Relaxed structures from a DFT study of an O vacancy near the interface of SiO2 on the polar faces of GaN

They can include metastable forms and reference structures, such as a clean host or a free molecule. Learned potentials proposed many of the starting structures, and made any amorphous part.

A periodic cell (Ga158H12N150O145Si66), relaxed in HSE06:
531
Lattice="11.0371 11.4701 0 -11.9201 11.4701 0 0.483 -0.349 25.1699" pbc="T T T"
N -9.17 8.87 0.445
N 2.302 8.87 0.444
N -3.01 7.226 0.504
N -3.46 18.696 0.519
N -6.879 11.137 0.615
N 4.598 11.136 0.615
N -2.092 4.203 0.709
N 3.227 5.753 0.726
N 0.123 6.497 0.733
N -6.058 8.034 0.694
N 5.414 8.034 0.698
N -2.535 15.675 0.712
N 5.813 16.372 0.747
N 2.788 17.225 0.721
N -0.319 17.97 0.73
N -0.764 9.586 0.835
N -5.669 16.37 0.752
N -1.204 21.055 0.836
N -1.161 1.208 0.916
N 1.015 3.488 0.862
N -3.753 10.373 0.852
N 7.725 10.373 0.857
N -10.024 11.95 0.859
N 1.452 11.95 0.858
N -1.603 12.68 0.916
N -4.718 13.416 0.908
N 6.762 13.416 0.905
N 0.573 14.96 0.859
N -7.803 14.211 0.976
N 3.676 14.213 0.971
Ga -7.398 9.37 1.221
Ga 4.075 9.37 1.222
Ga -3.459 5.456 1.264
Ga 1.885 7.083 1.271
Ga -1.218 7.757 1.259
Ga -4.27 8.567 1.326
Ga 7.202 8.568 1.333
Ga -10.443 10.109 1.325
Ga 1.032 10.11 1.326
Ga -3.904 16.923 1.272
Ga 1.444 18.554 1.268
Ga -1.662 19.227 1.262
Ga -2.496 2.452 1.444
Ga 2.769 4.015 1.444
Ga -0.351 4.758 1.375
Ga 5.003 6.223 1.375
Ga -5.156 11.603 1.394
Ga 6.322 11.604 1.393
Ga -8.195 12.373 1.362
Ga 3.282 12.375 1.357
Ga -2.938 13.923 1.446
Ga 2.328 15.487 1.438
Ga -0.794 16.23 1.371
Ga 4.564 17.695 1.372
Ga 0.568 1.722 1.507
Ga -2.02 10.91 1.499
Ga 9.46 10.909 1.501
Ga 0.126 13.195 1.505
Ga -6.034 14.677 1.532
Ga 5.446 14.678 1.527
N -1.221 7.797 3.248
N -7.378 9.338 3.221
N 4.097 9.337 3.22
N 1.463 18.539 3.249
N -1.665 19.267 3.249
N -0.326 4.743 3.331
N -3.41 5.517 3.256
N -6.483 6.278 3.312
N 4.994 6.276 3.315
N 1.905 7.067 3.252
N -4.278 8.556 3.28
N 7.196 8.556 3.284
N -10.45 10.091 3.286
N 1.027 10.091 3.286
N -8.234 12.379 3.34
N 3.243 12.381 3.335
N -0.769 16.214 3.328
N -3.855 16.986 3.262
N 0.59 1.697 3.427
N -2.518 2.457 3.394
N 2.774 3.998 3.377
N -2.054 10.866 3.422
N 9.424 10.866 3.423
N -5.158 11.61 3.353
N 6.319 11.611 3.351
N 0.147 13.169 3.425
N -2.961 13.927 3.397
N -6.042 14.681 3.445
N 5.438 14.682 3.439
N 2.332 15.47 3.371
Ga 3.224 5.794 3.947
Ga 0.127 6.545 3.904
Ga -2.963 7.28 3.94
Ga -6.054 8.071 3.92
Ga 5.42 8.069 3.922
Ga -9.121 8.836 3.929
Ga 2.355 8.836 3.929
Ga -0.731 9.561 3.95
Ga 2.783 17.265 3.942
Ga -0.315 18.015 3.901
Ga -3.408 18.75 3.941
Ga -1.183 1.189 4.03
Ga 1.007 3.493 4.003
Ga -2.099 4.259 3.967
Ga -5.153 5.019 3.978
Ga -3.832 10.334 3.976
Ga 7.643 10.333 3.975
Ga -6.925 11.098 3.962
Ga 4.552 11.098 3.957
Ga -10.002 11.867 3.969
Ga 1.476 11.868 3.965
Ga -1.625 12.659 4.03
Ga -4.72 13.39 4.016
Ga 6.759 13.39 4.012
Ga -7.826 14.17 4.003
Ga 3.653 14.171 3.995
Ga 0.565 14.965 3.997
Ga -2.541 15.73 3.968
Ga -5.598 16.489 3.985
Ga -1.172 21.031 3.95
N 1.009 3.479 5.937
N -2.1 4.256 5.919
N -5.159 5.021 5.925
N 3.241 5.786 5.891
N 0.136 6.543 5.876
N -2.96 7.292 5.904
N -6.038 8.07 5.892
N 5.437 8.066 5.892
N -9.115 8.846 5.889
N 2.361 8.845 5.888
N -0.722 9.575 5.902
N -3.826 10.338 5.933
N 7.648 10.337 5.929
N -6.917 11.105 5.925
N 4.558 11.105 5.917
N -10.014 11.87 5.924
N 1.463 11.871 5.917
N 6.75 13.401 5.947
N 3.654 14.183 5.942
N 0.566 14.952 5.93
N -2.542 15.728 5.919
N -5.605 16.491 5.932
N 2.801 17.258 5.885
N -0.305 18.014 5.872
N -3.407 18.761 5.903
N -1.165 21.045 5.903
N -1.18 1.178 5.977
N -1.622 12.648 5.977
N -4.73 13.401 5.953
N -7.826 14.181 5.951
Ga -2.525 2.462 6.549
Ga 2.771 4.016 6.541
Ga -0.325 4.754 6.52
Ga 1.916 7.056 6.501
Ga -1.197 7.811 6.541
Ga -8.252 12.38 6.546
Ga 3.225 12.382 6.536
Ga -2.965 13.935 6.549
Ga 5.435 14.703 6.549
Ga 2.328 15.487 6.532
Ga -0.766 16.226 6.52
Ga 1.474 18.527 6.498
Ga -1.643 19.278 6.534
Ga 0.603 1.687 6.571
Ga -3.412 5.525 6.594
Ga -6.48 6.291 6.562
Ga 4.996 6.293 6.574
Ga -4.276 8.563 6.572
Ga 7.196 8.562 6.574
Ga -7.353 9.326 6.569
Ga 4.124 9.326 6.564
Ga -10.452 10.094 6.567
Ga 1.027 10.096 6.565
Ga -2.048 10.835 6.559
Ga 9.424 10.837 6.554
Ga -5.147 11.613 6.57
Ga 6.326 11.613 6.564
Ga 0.162 13.161 6.565
Ga -6.045 14.703 6.557
Ga -3.856 16.995 6.597
N 1.938 7.061 8.429
N 1.496 18.533 8.426
N 0.622 1.684 8.542
N 2.751 4.036 8.478
N -0.333 4.74 8.46
N -6.468 6.29 8.524
N 5.004 6.293 8.539
N -1.201 7.821 8.497
N -4.263 8.569 8.538
N 7.203 8.567 8.538
N -7.335 9.327 8.543
N 4.139 9.327 8.53
N -10.45 10.101 8.541
N 1.033 10.107 8.536
N -2.02 10.823 8.515
N 9.444 10.828 8.505
N -5.132 11.618 8.525
N 6.337 11.618 8.515
N -8.253 12.387 8.496
N 3.222 12.392 8.48
N 0.179 13.162 8.53
N -2.976 13.927 8.482
N 8.501 13.922 8.483
N -6.053 14.711 8.505
N 5.428 14.711 8.495
N 2.307 15.507 8.467
N -0.776 16.214 8.461
N -1.652 19.285 8.485
N -3.426 5.519 8.56
N -3.873 16.988 8.562
Ga 0.169 6.54 8.998
Ga -1.635 12.649 9.044
Ga 3.628 14.216 9.037
Ga -0.276 18.015 8.996
Ga 1.005 3.509 9.126
Ga -2.092 4.222 9.132
Ga 2.353 8.815 9.132
Ga -6.91 11.144 9.115
Ga 4.557 11.141 9.106
Ga 9.839 12.644 9.052
Ga -4.738 13.426 9.139
Ga 6.735 13.419 9.135
Ga -7.849 14.215 9.052
Ga 0.562 14.982 9.127
Ga -2.534 15.698 9.136
Ga 1.908 20.279 9.137
Ga 3.231 5.8 9.173
Ga -2.949 7.297 9.201
Ga -6 8.04 9.204
Ga 5.464 8.05 9.221
Ga -0.697 9.559 9.228
Ga -3.784 10.35 9.179
Ga 7.679 10.35 9.173
Ga -9.979 11.864 9.194
Ga 1.497 11.875 9.186
Ga -5.645 16.472 9.24
Ga 5.837 16.468 9.231
Ga 2.794 17.267 9.157
Ga -3.401 18.768 9.198
Ga -1.164 21.026 9.206
N 0.229 6.53 10.865
N -1.63 12.654 10.946
N -7.912 14.248 10.934
N 3.564 14.253 10.916
N -0.213 18.015 10.863
N 9.849 12.648 10.96
N 0.945 3.501 11.133
N -2.105 4.189 11.071
N 3.236 5.803 11.101
N -9.091 8.824 11.085
N 2.384 8.826 11.065
N -3.71 10.376 11.121
N 7.737 10.377 11.111
N -6.926 11.167 11.084
N 4.531 11.173 11.059
N -4.772 13.43 11.088
N 6.697 13.42 11.086
N 0.499 14.979 11.137
N -2.546 15.67 11.077
N 2.809 17.271 11.076
N -2.948 7.28 11.182
N -5.979 8.067 11.224
N 5.475 8.081 11.244
N 1.514 11.912 11.246
N 5.788 16.438 11.242
N -3.406 18.752 11.176
N -1.12 20.96 11.213
N -0.622 9.491 11.275
N -9.96 11.888 11.28
N -5.698 16.443 11.252
Ga 0.541 1.674 11.478
Ga -7.333 9.362 11.463
Ga 4.12 9.387 11.528
Ga 0.092 13.149 11.493
Ga -0.367 4.858 11.59
Ga -0.807 16.342 11.594
Ga -1.109 7.612 11.668
Ga -1.913 10.885 11.736
Ga 9.523 10.874 11.734
Ga -5.101 11.631 11.71
Ga 6.345 11.621 11.706
Ga -8.138 12.534 11.732
Ga 3.328 12.537 11.715
Ga -2.972 13.877 11.699
Ga 8.496 13.87 11.702
Ga -6.179 14.601 11.713
Ga 5.292 14.597 11.696
Ga -1.567 19.088 11.658
Ga 2.75 4.034 11.765
Ga -3.443 5.451 11.753
Ga 1.898 7.041 11.764
Ga 2.313 15.508 11.753
Ga -3.89 16.929 11.761
Ga 1.467 18.491 11.768
Ga -4.195 8.632 11.894
Ga 7.268 8.633 11.895
Ga 0.64 21.508 11.911
Ga 4.921 6.295 11.967
Ga 1.177 10.082 11.954
Ga 4.486 17.755 11.953
O -0.842 6.002 13.065
O -1.29 17.502 13.061
O -7.05 13.504 13.187
O 4.399 13.488 13.162
H 2.709 3.936 13.291
H 1.64 7.086 13.279
O -1.141 11.501 13.319
H 2.288 15.421 13.28
H 1.254 18.384 13.279
O 5.999 11.111 13.384
O -5.367 11.219 13.419
O 10.209 11.431 13.352
O -3.023 13.354 13.427
O 8.398 13.358 13.431
O -3.299 5.258 13.536
O -3.742 16.77 13.547
O 2.142 10.105 13.558
O 0.978 21.165 13.648
O -4.079 8.933 13.69
O 7.421 8.928 13.691
O 4.747 6.371 13.792
O 4.325 17.827 13.78
Si -1.882 5.516 14.233
Si -2.321 17.017 14.239
Si -2.19 12.284 14.303
Si 9.199 12.269 14.317
Si -4.504 10.316 14.431
Si 6.899 10.278 14.434
Si 4.416 13.771 14.787
Si -7 13.861 14.797
O -1.372 4.173 14.944
Si -9.165 9.444 14.946
O -3.177 11.145 14.912
O 8.156 11.191 14.948
O 5.59 14.9 14.941
O -5.89 15.059 14.88
O -1.815 15.66 14.929
O 2.698 19.522 14.938
O 3.167 8.078 14.993
Si 2.629 9.615 15.047
O -8.051 10.632 14.978
Si 3.898 6.641 15.14
Si 3.46 18.108 15.117
O 2.763 5.461 15.306
O -1.891 6.748 15.28
O -8.451 14.365 15.293
O 2.999 14.358 15.283
O 2.337 16.928 15.304
O -2.312 18.235 15.303
O -0.971 1.601 15.438
O -1.368 13.091 15.445
O 4.655 12.41 15.6
O 0.939 3.428 15.667
O 5.855 10.035 15.66
O -5.522 10.146 15.693
O -6.555 12.621 15.718
O 0.493 14.941 15.665
Si -0.631 3.113 15.911
Si 2.441 3.988 15.905
Si -1.07 14.615 15.907
Si 2 15.466 15.907
O -4.13 5.705 16.03
Si 4.456 10.823 15.964
Si -6.841 11.041 15.976
O -4.575 17.241 16.039
O 1.414 9.646 16.13
Si -5.169 15.718 16.174
Si 6.297 15.653 16.195
O 1 20.964 16.29
Si -3.002 6.837 16.436
O -6.709 6.707 16.528
Si -3.43 18.342 16.451
O 4.758 6.692 16.554
O -3.344 8.413 16.661
O 8.133 8.441 16.673
O -4.044 14.696 16.701
O -1.049 9.814 16.83
O 7.42 14.649 16.755
O -1.497 21.293 16.87
O -6.314 15.832 17.317
O 5.136 15.827 17.311
Si 0.459 9.59 17.418
O -1.603 14.759 17.449
O -1.157 3.264 17.456
O 2.594 4.068 17.488
Si -2.519 9.563 17.472
Si 8.948 9.581 17.502
O -7.322 10.79 17.496
O 2.149 15.543 17.491
Si -0.02 21.018 17.51
O 4.148 10.711 17.552
O -3.454 10.865 17.683
O 8.016 10.882 17.712
Si 4.803 17.328 17.848
Si 5.246 5.849 17.871
O -2.391 6.371 17.857
O -2.837 17.867 17.877
Si -3.124 14.598 18.037
Si -2.669 3.112 18.071
O 0.568 8.167 18.219
O 0.033 19.608 18.324
O -10.632 10.764 18.513
O 0.868 10.786 18.457
O -4.896 6.333 18.682
O 6.576 6.34 18.708
O -3.37 13.205 18.795
Si 2.697 4.814 18.897
O 4.036 5.732 18.928
O 8.136 13.202 18.859
Si 2.267 16.287 18.9
O 3.591 17.228 18.907
O -2.14 9.123 18.991
O 9.318 9.13 19.018
Si -7.095 11.264 19.024
Si -3.962 11.715 18.977
Si 7.519 11.719 19.017
O -3.123 4.279 19.112
O 1.421 5.778 19.138
Si -3.36 5.885 19.062
Si 4.396 11.247 19.051
O -5.55 11.703 19.143
O -3.579 15.751 19.093
Si -3.806 17.359 19.073
O 5.931 11.719 19.163
O 0.983 17.23 19.176
O -7.971 12.603 19.289
O 3.515 12.588 19.29
Si 0.976 7.284 19.525
Si 0.521 18.722 19.591
O 2.802 3.605 19.943
O 2.404 15.076 19.938
O -7.504 10.022 20.006
Si 0.711 11.281 20.002
O 4.008 10.018 20.056
Si -10.781 11.273 20.051
O 2.261 7.986 20.208
O 1.813 19.448 20.235
O 1.61 1.33 20.308
Si -2.084 10.054 20.321
O -3.376 11.014 20.321
O 1.173 12.809 20.278
Si -8.847 13.53 20.294
Si 2.643 13.526 20.286
O -2.891 6.563 20.442
Si 9.383 10.044 20.359
O 8.09 11.002 20.36
O -0.829 11.062 20.409
O 10.637 11.054 20.465
O -3.329 18.012 20.464
O -0.273 7.138 20.574
O -0.704 18.549 20.659
Si -8.651 9.322 20.928
Si 2.828 9.32 20.926
O -9.872 10.373 21.029
O 1.608 10.377 20.989
Si -1.724 7.336 21.259
Si -2.17 18.78 21.295
O -2.025 8.917 21.451
O -2.464 20.363 21.472
O 3.48 13.643 21.663
O -7.994 13.655 21.661
O -6.578 11.525 22.348
O 4.907 11.525 22.352
O -8.253 8.906 22.452
O 3.204 8.896 22.452
O -1.827 6.754 22.797
Si -7.102 12.964 22.8
Si 4.377 12.961 22.803
O -2.278 18.209 22.831
O -5.75 8.979 23.423
O 5.716 8.975 23.422
O 4.931 4.505 23.506
O 1.102 7.664 23.546
O 4.494 15.983 23.499
O 0.678 19.133 23.54
O -1.684 2.245 23.628
O -3.108 4.423 23.646
O -0.415 4.61 23.553
O 2.337 5.063 23.573
O -5.89 13.734 23.558
O -2.129 13.717 23.629
O 5.586 13.738 23.56
O -0.853 16.076 23.558
O 1.899 16.536 23.569
O -4.496 6.584 23.657
O 6.972 6.579 23.668
O -3.552 15.892 23.651
O 1.125 1.19 23.752
O 4.277 6.931 23.823
O 8.316 8.646 23.843
O -3.149 8.651 23.833
Si 2.283 8.706 23.789
Ga -5.871 10.721 23.784
O -1.563 10.666 23.841
Ga 5.607 10.716 23.788
O 9.912 10.66 23.843
O -4.125 11.236 23.821
O 7.351 11.232 23.826
O 0.684 12.667 23.752
O 3.841 18.407 23.82
Si 1.857 20.176 23.786
Ga 0.771 5.907 23.942
Si -2.94 7.065 23.929
O -9.8 10.215 23.878
O 1.668 10.217 23.874
Ga 0.331 17.379 23.938
O -8.221 12.531 23.96
O 3.259 12.525 23.963
Ga -5.314 15.488 23.967
Ga 6.167 15.491 23.962
Si -3.395 18.531 23.951
Ga -0.62 0.901 24.111
Si -1.679 3.782 24.056
Si 3.785 5.402 24.1
Si -5.732 7.578 24.095
Si 5.738 7.576 24.099
Ga -1.06 12.376 24.11
Si -2.122 15.253 24.058
Si 3.347 16.877 24.095
Si -3.027 10.181 24.253
Si 8.449 10.177 24.26
Si -9.597 11.761 24.272
Si 1.879 11.762 24.271
H 1.506 3.085 25.011
H -0.337 9.358 24.99
H 1.063 14.554 25.008
H -0.777 20.827 24.991
H -4.26 13.032 25.054
H 7.221 13.03 25.051
H -7.242 13.878 25.131
H 4.239 13.88 25.127
